Relaxed crystal structures

Ba4Zr3O10 (I4/mmm), relaxed in r2SCAN:
{"group": "I4/mmm", "cell": {"a": 4.204, "c": 30.258}, "sites": [["Ba", "4e", 0, 0, 0.2963], ["Ba", "4e", 0, 0, 0.4311], ["Zr", "2a", 0, 0, 0], ["Zr", "4e", 0, 0, 0.1399], ["O", "4c", 0, 0.5, 0], ["O", "4e", 0, 0, 0.0695], ["O", "4e", 0, 0, 0.2089], ["O", "8g", 0, 0.5, 0.139]]}

Ba2SnS4 (P21/c), relaxed in r2SCAN:
{"group": "P2_1/c", "cell": {"a": 8.621, "b": 8.557, "c": 12.054, "beta": 112.42}, "sites": [["Ba", "4e", 0.0431, 0.2013, 0.3527], ["Ba", "4e", 0.432, 0.125, 0.1673], ["Sn", "4e", 0.2983, 0.6874, 0.9892], ["S", "4e", 0.0896, 0.6157, 0.4429], ["S", "4e", 0.2431, 0.0154, 0.6077], ["S", "4e", 0.2693, 0.5988, 0.7938], ["S", "4e", 0.4315, 0.1947, 0.9044]]}

Li2BaP2 (I4/mmm), relaxed in r2SCAN:
{"group": "I4/mmm", "cell": {"a": 4.449, "c": 10.103}, "sites": [["Li", "4d", 0, 0.5, 0.25], ["Ba", "2a", 0, 0, 0], ["P", "4e", 0, 0, 0.3868]]}

Ba2MoO3F4 (Cc), relaxed in r2SCAN:
{"group": "Cc", "cell": {"a": 11.421, "b": 9.428, "c": 7.198, "beta": 126.12}, "sites": [["Ba", "4a", 0, 0.1163, 0], ["Ba", "4a", 0.2072, 0.3214, 0.6803], ["Mo", "4a", 0.3839, 0.0343, 0.5581], ["O", "4a", 0.0587, 0.4085, 0.1787], ["O", "4a", 0.2834, 0.1823, 0.394], ["O", "4a", 0.3688, 0.061, 0.795], ["F", "4a", 0.0011, 0.1519, 0.3771], ["F", "4a", 0.1858, 0.0817, 0.8896], ["F", "4a", 0.3176, 0.464, 0.059], ["F", "4a", 0.4613, 0.1675, 0.1899]]}

Ba3(PSe4)(PO4) (P-1), relaxed in r2SCAN:
{"group": "P-1", "cell": {"a": 6.838, "b": 7.162, "c": 12.753, "alpha": 82.3, "beta": 78.69, "gamma": 80.84}, "sites": [["Ba", "2i", 0.0407, 0.1851, 0.3512], ["Ba", "2i", 0.291, 0.7293, 0.113], ["Ba", "2i", 0.3534, 0.3171, 0.623], ["P", "2i", 0.1395, 0.6953, 0.3858], ["P", "2i", 0.394, 0.803, 0.8076], ["O", "2i", 0.0474, 0.1729, 0.5625], ["O", "2i", 0.0697, 0.5597, 0.3208], ["O", "2i", 0.254, 0.5946, 0.4744], ["O", "2i", 0.2801, 0.8203, 0.3054], ["Se", "2i", 0.2002, 0.0564, 0.8661], ["Se", "2i", 0.2458, 0.5465, 0.8578], ["Se", "2i", 0.3416, 0.2342, 0.1121], ["Se", "2i", 0.466, 0.8367, 0.6305]]}

Ba2ZrO4 (Pbam), relaxed in r2SCAN:
{"group": "Pbam", "cell": {"a": 6.438, "b": 10.696, "c": 3.454}, "sites": [["Zr", "2a", 0, 0, 0], ["Ba", "4h", 0.0629, 0.3227, 0.5], ["O", "4h", 0.1983, 0.0476, 0.5], ["O", "4g", 0.3719, 0.3226, 0]]}

Ba2HfO4 (Pbam), relaxed in r2SCAN:
{"group": "Pbam", "cell": {"a": 6.434, "b": 10.695, "c": 3.423}, "sites": [["Hf", "2a", 0, 0, 0], ["Ba", "4h", 0.0623, 0.3229, 0.5], ["O", "4h", 0.1966, 0.0476, 0.5], ["O", "4g", 0.3727, 0.3236, 0]]}
